Relaxed structures from a DFT study of an adlayer of PF3 on Co/Si-terminated CoSi2(110)

They can include metastable forms and reference structures, such as a clean host or a free molecule. Learned potentials proposed many of the starting structures, and made any amorphous part.

A slab (Co30F21P7Si60), relaxed in rev-vdW-DF2 with the first 54 atoms held:
118
Lattice="11.3475 0 0 -3.7825 10.6985 0 0 0 25" pbc="T T F"
Co 0 0 6
Si 6.935 0.446 6
Si 9.456 1.337 6
Co 5.043 1.783 6
Si 0.63 2.229 6
Si 3.152 3.12 6
Co -1.261 3.566 6
Si 5.674 4.012 6
Si 8.195 4.904 6
Co 3.783 5.349 6
Si -0.63 5.795 6
Si 1.891 6.687 6
Co -2.522 7.132 6
Si 4.413 7.578 6
Si 6.935 8.47 6
Co 2.522 8.915 6
Si -1.891 9.361 6
Si 0.63 10.253 6
Si 1.261 0.446 7.891
Co 8.195 0.892 7.891
Si 3.783 1.337 7.891
Si 6.304 2.229 7.891
Co 1.891 2.675 7.891
Si 8.826 3.12 7.891
Si 0 4.012 7.891
Co 6.935 4.458 7.891
Si 2.522 4.904 7.891
Si 5.043 5.795 7.891
Co 0.63 6.241 7.891
Si 7.565 6.687 7.891
Si -1.261 7.578 7.891
Co 5.674 8.024 7.891
Si 1.261 8.47 7.891
Si 3.782 9.361 7.891
Co -0.63 9.807 7.891
Si 6.304 10.253 7.891
Co 0 0 9.783
Si 6.935 0.446 9.783
Si 9.456 1.337 9.783
Co 5.043 1.783 9.783
Si 0.63 2.229 9.783
Si 3.152 3.12 9.783
Co -1.261 3.566 9.783
Si 5.674 4.012 9.783
Si 8.195 4.904 9.783
Co 3.783 5.349 9.783
Si -0.63 5.795 9.783
Si 1.891 6.687 9.783
Co -2.522 7.132 9.783
Si 4.413 7.578 9.783
Si 6.935 8.47 9.783
Co 2.522 8.915 9.783
Si -1.891 9.361 9.783
Si 0.63 10.253 9.783
Co 8.195 0.895 11.578
Co 6.935 4.465 11.57
Co 5.679 8.02 11.576
Si 1.219 0.386 11.724
Si 3.853 1.314 11.727
Si 6.299 2.236 11.693
Si 8.841 3.123 11.674
Si -0.014 4.011 11.687
Si 2.534 4.904 11.682
Si 5.026 5.801 11.677
Co 0.618 6.262 11.744
Si 7.579 6.689 11.704
Si -1.324 7.592 11.724
Si 1.292 8.525 11.715
Si 3.781 9.353 11.698
Si 6.307 10.255 11.701
Co 1.902 2.646 11.754
Co -0.64 9.804 11.811
Si 0.493 2.131 13.414
Si 3.323 3.125 13.424
Si 2.016 6.78 13.412
Si 7.04 0.474 13.517
Si 9.327 1.363 13.52
Si 5.769 4.132 13.499
Si 8.116 4.799 13.494
Si -0.778 5.808 13.455
Si 4.536 7.566 13.531
Si 6.817 8.435 13.527
Si -2.026 9.29 13.604
Si 0.757 10.322 13.589
Co -1.262 3.571 13.685
Co 3.783 5.348 13.685
Co 2.631 8.93 13.729
Co 5.199 1.892 13.759
Co 8.692 7.044 13.777
Co 7.42 10.686 13.753
P -0.803 10.15 15.574
P 5.792 2.318 15.747
P -0.784 3.727 15.721
P 3.292 5.135 15.711
P 8.076 6.572 15.749
F 2.639 0.976 15.817
P 2.975 8.953 15.797
P 6.934 10.588 15.801
F 1.841 5.605 16.134
F 6.563 6.758 16.146
F 7.291 2.088 16.165
F 0.645 3.202 16.156
F 9.258 0.298 16.253
F 5.742 3.801 16.326
F 8.141 5.075 16.296
F 4.381 8.472 16.337
F 3.194 3.714 16.402
F -0.668 5.125 16.454
F 6.973 9.238 16.607
F -1.834 9.563 16.639
F 0.383 9.943 16.609
F 2.924 10.276 16.643
F 9.741 2.986 16.833
F 2.11 8.06 16.762
F 0.121 0.77 16.866
F 4.075 5.858 16.863
F 5.097 1.66 16.995
F 8.744 7.201 17.023

A slab (Co30F24P8Si60), relaxed in rev-vdW-DF2 with the first 54 atoms held:
122
Lattice="11.3475 0 0 -3.7825 10.6985 0 0 0 25" pbc="T T F"
Co 0 0 6
Si 6.935 0.446 6
Si 9.456 1.337 6
Co 5.043 1.783 6
Si 0.63 2.229 6
Si 3.152 3.12 6
Co -1.261 3.566 6
Si 5.674 4.012 6
Si 8.195 4.904 6
Co 3.783 5.349 6
Si -0.63 5.795 6
Si 1.891 6.687 6
Co -2.522 7.132 6
Si 4.413 7.578 6
Si 6.935 8.47 6
Co 2.522 8.915 6
Si -1.891 9.361 6
Si 0.63 10.253 6
Si 1.261 0.446 7.891
Co 8.195 0.892 7.891
Si 3.783 1.337 7.891
Si 6.304 2.229 7.891
Co 1.891 2.675 7.891
Si 8.826 3.12 7.891
Si 0 4.012 7.891
Co 6.935 4.458 7.891
Si 2.522 4.904 7.891
Si 5.043 5.795 7.891
Co 0.63 6.241 7.891
Si 7.565 6.687 7.891
Si -1.261 7.578 7.891
Co 5.674 8.024 7.891
Si 1.261 8.47 7.891
Si 3.782 9.361 7.891
Co -0.63 9.807 7.891
Si 6.304 10.253 7.891
Co 0 0 9.783
Si 6.935 0.446 9.783
Si 9.456 1.337 9.783
Co 5.043 1.783 9.783
Si 0.63 2.229 9.783
Si 3.152 3.12 9.783
Co -1.261 3.566 9.783
Si 5.674 4.012 9.783
Si 8.195 4.904 9.783
Co 3.783 5.349 9.783
Si -0.63 5.795 9.783
Si 1.891 6.687 9.783
Co -2.522 7.132 9.783
Si 4.413 7.578 9.783
Si 6.935 8.47 9.783
Co 2.522 8.915 9.783
Si -1.891 9.361 9.783
Si 0.63 10.253 9.783
Co 6.909 4.47 11.539
Co 8.194 0.877 11.556
Si 8.787 3.11 11.628
Co 5.679 8.028 11.554
Si 1.233 0.457 11.735
Si 3.79 1.368 11.732
Si 6.288 2.237 11.673
Co 1.886 2.705 11.731
Si -0.063 4.024 11.742
Si 5.037 5.812 11.695
Si 7.565 6.701 11.683
Si -1.29 7.528 11.719
Si 1.331 8.463 11.726
Si 3.787 9.352 11.687
Si 6.318 10.24 11.683
Si 2.582 4.933 11.771
Co 0.663 6.252 11.811
Co -0.624 9.797 11.765
Si 0.34 2.172 13.423
Si 8.069 4.892 13.44
Si -2.043 9.267 13.43
Si 0.811 10.27 13.424
Si 7.011 0.555 13.462
Si 9.354 1.24 13.488
Si 3.365 3.245 13.509
Si 5.817 4.017 13.509
Si -0.76 5.736 13.544
Si 4.561 7.64 13.534
Si 6.81 8.444 13.527
Co 9.831 3.516 13.627
Si 2.075 6.771 13.567
Co 5.128 1.785 13.702
Co 4.001 5.452 13.748
Co 8.699 7.089 13.733
Co 2.692 9.035 13.748
Co 7.468 10.616 13.709
F 1.212 4.478 14.879
P 1.728 2.836 15.003
F 2.296 1.206 15.189
P 9.375 3.184 15.634
P 0.833 6.803 15.718
P 3.372 9.399 15.726
P 4.786 1.439 15.801
P 4.343 5.214 15.821
P 8.205 6.829 15.764
P -3.588 10.481 15.857
F 7.951 0.039 16.013
F 7.868 2.956 16.013
F 0.084 8.157 15.998
F 4.228 0.019 16.216
F 5.405 4.103 16.241
F 7.618 5.436 16.222
F -2.472 9.432 16.296
F 9.898 1.902 16.393
F 7.028 7.645 16.403
F 4.443 8.467 16.374
F 1.431 2.96 16.548
F 2.118 7.057 16.625
F 6.526 9.957 16.666
F 6.024 1.457 16.765
F 3.868 2.257 16.783
F 9.749 4.178 16.792
F 3.191 4.744 16.786
F 0.168 5.885 16.799
F 4.943 6.266 16.806
F 0.617 0.793 16.979
F -2.129 6.982 16.951
F 2.446 9.499 16.992

A slab (Co30F24P8Si60), relaxed in rev-vdW-DF2 with the first 54 atoms held:
122
Lattice="11.3475 0 0 -3.7825 10.6985 0 0 0 25" pbc="T T F"
Co 0 0 6
Si 6.935 0.446 6
Si 9.456 1.337 6
Co 5.043 1.783 6
Si 0.63 2.229 6
Si 3.152 3.12 6
Co -1.261 3.566 6
Si 5.674 4.012 6
Si 8.195 4.904 6
Co 3.783 5.349 6
Si -0.63 5.795 6
Si 1.891 6.687 6
Co -2.522 7.132 6
Si 4.413 7.578 6
Si 6.935 8.47 6
Co 2.522 8.915 6
Si -1.891 9.361 6
Si 0.63 10.253 6
Si 1.261 0.446 7.891
Co 8.195 0.892 7.891
Si 3.783 1.337 7.891
Si 6.304 2.229 7.891
Co 1.891 2.675 7.891
Si 8.826 3.12 7.891
Si 0 4.012 7.891
Co 6.935 4.458 7.891
Si 2.522 4.904 7.891
Si 5.043 5.795 7.891
Co 0.63 6.241 7.891
Si 7.565 6.687 7.891
Si -1.261 7.578 7.891
Co 5.674 8.024 7.891
Si 1.261 8.47 7.891
Si 3.782 9.361 7.891
Co -0.63 9.807 7.891
Si 6.304 10.253 7.891
Co 0 0 9.783
Si 6.935 0.446 9.783
Si 9.456 1.337 9.783
Co 5.043 1.783 9.783
Si 0.63 2.229 9.783
Si 3.152 3.12 9.783
Co -1.261 3.566 9.783
Si 5.674 4.012 9.783
Si 8.195 4.904 9.783
Co 3.783 5.349 9.783
Si -0.63 5.795 9.783
Si 1.891 6.687 9.783
Co -2.522 7.132 9.783
Si 4.413 7.578 9.783
Si 6.935 8.47 9.783
Co 2.522 8.915 9.783
Si -1.891 9.361 9.783
Si 0.63 10.253 9.783
Co 6.943 4.483 11.548
Co 8.197 0.875 11.557
Co 5.675 8.024 11.555
Si 1.182 0.467 11.748
Si 3.818 1.39 11.727
Si 6.335 2.238 11.659
Si 8.811 3.123 11.683
Si 2.594 4.869 11.741
Si 5.053 5.81 11.668
Si 7.585 6.699 11.696
Si -1.283 7.578 11.702
Si 1.27 8.468 11.686
Si 3.766 9.354 11.69
Si 6.294 10.238 11.668
Co 1.886 2.667 11.773
Si -0.038 3.951 11.752
Co 0.638 6.21 11.769
Co -0.65 9.829 11.771
Si -0.792 5.703 13.428
Si 2.097 6.672 13.411
Si -2.092 9.378 13.45
Si 0.791 10.357 13.407
Si 9.309 1.322 13.503
Si 5.817 4.052 13.492
Si 8.053 4.929 13.546
Si 4.517 7.684 13.517
Si 6.824 8.358 13.518
Si 7.074 0.412 13.554
Co 5.243 1.808 13.642
Si 0.406 2.136 13.585
Si 3.383 3.197 13.551
Co 9.897 3.552 13.699
Co 3.991 5.455 13.688
Co 8.803 7.146 13.72
Co 2.531 8.898 13.693
Co 7.346 10.59 13.69
F 1.401 4.328 15.143
P 1.908 2.673 15.184
F 2.489 1.072 15.355
P 5.463 1.894 15.707
P 4.423 5.682 15.743
P 2.049 8.605 15.71
P 6.802 10.318 15.7
P 9.719 3.579 15.795
P -2.16 7.352 15.781
F 5.297 10.515 16.139
F 0.628 9.066 16.208
F 6.824 2.415 16.301
F 5.802 5.14 16.299
F -0.839 6.673 16.333
F 1.912 7.126 16.271
F 8.532 4.41 16.418
F 4.605 7.137 16.357
F -1.89 8.783 16.395
F 6.906 8.907 16.41
F 5.348 0.632 16.631
F 9.431 2.244 16.573
F 4.512 2.805 16.578
F -0.049 0.445 16.833
F 1.802 2.74 16.765
F -0.523 4.096 16.782
F 3.498 5.127 16.885
F 8.214 6.837 16.893
F 2.925 9.17 16.879
F 0.736 7.586 19.021
F -0.918 5.881 19.325
P 0.67 6.02 19.33
F 0.865 6.115 20.908

A slab (Co30F24P8Si60), relaxed in rev-vdW-DF2 with the first 54 atoms held:
122
Lattice="11.3475 0 0 -3.7825 10.6985 0 0 0 25" pbc="T T F"
Co 0 0 6
Si 6.935 0.446 6
Si 9.456 1.337 6
Co 5.043 1.783 6
Si 0.63 2.229 6
Si 3.152 3.12 6
Co -1.261 3.566 6
Si 5.674 4.012 6
Si 8.195 4.904 6
Co 3.783 5.349 6
Si -0.63 5.795 6
Si 1.891 6.687 6
Co -2.522 7.132 6
Si 4.413 7.578 6
Si 6.935 8.47 6
Co 2.522 8.915 6
Si -1.891 9.361 6
Si 0.63 10.253 6
Si 1.261 0.446 7.891
Co 8.195 0.892 7.891
Si 3.783 1.337 7.891
Si 6.304 2.229 7.891
Co 1.891 2.675 7.891
Si 8.826 3.12 7.891
Si 0 4.012 7.891
Co 6.935 4.458 7.891
Si 2.522 4.904 7.891
Si 5.043 5.795 7.891
Co 0.63 6.241 7.891
Si 7.565 6.687 7.891
Si -1.261 7.578 7.891
Co 5.674 8.024 7.891
Si 1.261 8.47 7.891
Si 3.782 9.361 7.891
Co -0.63 9.807 7.891
Si 6.304 10.253 7.891
Co 0 0 9.783
Si 6.935 0.446 9.783
Si 9.456 1.337 9.783
Co 5.043 1.783 9.783
Si 0.63 2.229 9.783
Si 3.152 3.12 9.783
Co -1.261 3.566 9.783
Si 5.674 4.012 9.783
Si 8.195 4.904 9.783
Co 3.783 5.349 9.783
Si -0.63 5.795 9.783
Si 1.891 6.687 9.783
Co -2.522 7.132 9.783
Si 4.413 7.578 9.783
Si 6.935 8.47 9.783
Co 2.522 8.915 9.783
Si -1.891 9.361 9.783
Si 0.63 10.253 9.783
Co 1.893 2.675 11.564
Co 0.619 6.23 11.559
Co -0.629 9.806 11.574
Si 1.269 0.442 11.671
Co 8.233 0.884 11.736
Si 3.799 1.369 11.686
Si 6.297 2.2 11.732
Si 8.877 3.1 11.717
Si -0.007 4.003 11.698
Si 2.516 4.905 11.677
Si 4.994 5.818 11.704
Si 7.585 6.725 11.748
Si -1.272 7.541 11.694
Co 5.644 8.031 11.734
Si 1.248 8.465 11.661
Si 3.721 9.379 11.737
Co 6.941 4.462 11.764
Si 6.377 10.23 11.754
Si 5.489 4.034 13.418
Si 8.377 4.899 13.438
Si 6.824 0.404 13.533
Si 9.712 1.3 13.489
Si 0.755 2.243 13.504
Si 3.05 3.076 13.506
Si -0.51 5.819 13.537
Si 1.758 6.671 13.486
Si 4.153 7.592 13.466
Si -1.767 9.271 13.455
Si 0.518 10.348 13.454
Si 7.037 8.484 13.571
Co 4.967 1.847 13.75
Co -1.133 3.577 13.724
Co 3.635 5.322 13.688
Co 2.275 8.918 13.697
Co -3.52 10.684 13.722
Co -2.414 7.081 13.765
P 8.377 0.869 15.328
P 5.432 7.936 15.322
F 7.776 2.32 15.599
F 6.075 6.51 15.64
P 3.115 5.242 15.741
P 1.522 8.967 15.697
P -2.75 10.671 15.711
P -0.777 3.626 15.825
P 5.191 2.24 15.881
P 8.734 6.825 15.907
F 0.332 7.972 15.899
F 2.143 1.047 15.982
F 2.245 3.994 16.136
F 5.85 3.645 16.21
F 5.992 9.122 16.237
F -1.84 9.449 16.191
F 0.718 10.251 16.2
F -0.053 4.923 16.337
F 8.138 5.422 16.326
F 3.869 10.525 16.302
F 2.142 6.301 16.381
F 4.306 7.693 16.445
F 9.5 1.055 16.458
F 0.22 2.594 16.467
F 3.925 2.411 16.784
F -1.421 6.811 16.919
F 7.838 7.703 16.861
F 5.962 1.424 16.983
F 9.524 3.554 16.99
F 4.095 5.179 16.963
F 0.292 0.076 17.089
F 2.208 8.748 17.089

A slab (Co30F24P8Si60), relaxed in rev-vdW-DF2 with the first 54 atoms held:
122
Lattice="11.3475 0 0 -3.7825 10.6985 0 0 0 25" pbc="T T F"
Co 0 0 6
Si 6.935 0.446 6
Si 9.456 1.337 6
Co 5.043 1.783 6
Si 0.63 2.229 6
Si 3.152 3.12 6
Co -1.261 3.566 6
Si 5.674 4.012 6
Si 8.195 4.904 6
Co 3.783 5.349 6
Si -0.63 5.795 6
Si 1.891 6.687 6
Co -2.522 7.132 6
Si 4.413 7.578 6
Si 6.935 8.47 6
Co 2.522 8.915 6
Si -1.891 9.361 6
Si 0.63 10.253 6
Si 1.261 0.446 7.891
Co 8.195 0.892 7.891
Si 3.783 1.337 7.891
Si 6.304 2.229 7.891
Co 1.891 2.675 7.891
Si 8.826 3.12 7.891
Si 0 4.012 7.891
Co 6.935 4.458 7.891
Si 2.522 4.904 7.891
Si 5.043 5.795 7.891
Co 0.63 6.241 7.891
Si 7.565 6.687 7.891
Si -1.261 7.578 7.891
Co 5.674 8.024 7.891
Si 1.261 8.47 7.891
Si 3.782 9.361 7.891
Co -0.63 9.807 7.891
Si 6.304 10.253 7.891
Co 0 0 9.783
Si 6.935 0.446 9.783
Si 9.456 1.337 9.783
Co 5.043 1.783 9.783
Si 0.63 2.229 9.783
Si 3.152 3.12 9.783
Co -1.261 3.566 9.783
Si 5.674 4.012 9.783
Si 8.195 4.904 9.783
Co 3.783 5.349 9.783
Si -0.63 5.795 9.783
Si 1.891 6.687 9.783
Co -2.522 7.132 9.783
Si 4.413 7.578 9.783
Si 6.935 8.47 9.783
Co 2.522 8.915 9.783
Si -1.891 9.361 9.783
Si 0.63 10.253 9.783
Si 3.737 1.316 11.645
Co 1.882 2.706 11.557
Co -0.599 9.758 11.558
Si 1.306 0.456 11.651
Co 8.178 0.911 11.718
Si 6.239 2.177 11.72
Si 8.876 3.113 11.708
Si -0.001 4.009 11.67
Si 2.549 4.915 11.699
Si 5.023 5.775 11.698
Co 0.626 6.25 11.695
Si 7.556 6.682 11.66
Si -1.293 7.569 11.678
Si 1.316 8.46 11.719
Si 3.742 9.382 11.742
Si 6.315 10.338 11.685
Co 6.928 4.427 11.768
Co 5.661 8.051 11.753
Si 7.109 8.664 13.306
Si 5.516 3.854 13.436
Si 8.348 4.915 13.402
Si 4.301 7.514 13.439
Si 6.646 0.367 13.462
Si 9.705 1.458 13.452
Si 0.763 2.328 13.546
Si 3.01 3.141 13.516
Si -0.636 5.87 13.513
Si 1.899 6.636 13.519
Si -1.758 9.348 13.494
Si 0.539 10.094 13.525
Co 0.221 0.071 13.647
Co 4.779 1.695 13.647
Co -1.122 3.695 13.732
Co 8.741 7.165 13.692
Co 3.794 5.314 13.774
Co 2.475 8.8 13.817
F 5.079 10.096 14.826
P 8.13 0.989 14.957
F 7.548 2.579 15.164
P 7.733 6.98 15.529
F 6.327 7.762 15.533
P -0.14 6.674 15.562
P 4.364 1.515 15.698
P -3.308 10.627 15.737
P -1.14 3.427 15.826
P 4.097 5.187 15.872
F 7.168 5.549 15.9
P 2.868 8.825 15.963
F -0.01 8.15 16.063
F 3.716 0.174 16.228
F 3.255 2.433 16.346
F 1.006 5.935 16.3
F -2.269 9.553 16.271
F 10.082 1.965 16.425
F 5.177 4.144 16.368
F 7.986 0.769 16.517
F 1.087 1.129 16.548
F -1.218 6.245 16.628
F 0.137 3.756 16.684
F 4.671 6.386 16.708
F 4.258 8.909 16.68
F 6.904 10.227 16.75
F 5.437 1.685 16.828
F 9.12 4.033 16.785
F 2.142 9.924 16.816
F 2.984 4.799 16.903
F 2.405 7.622 16.863
F 8.054 7.397 17.011
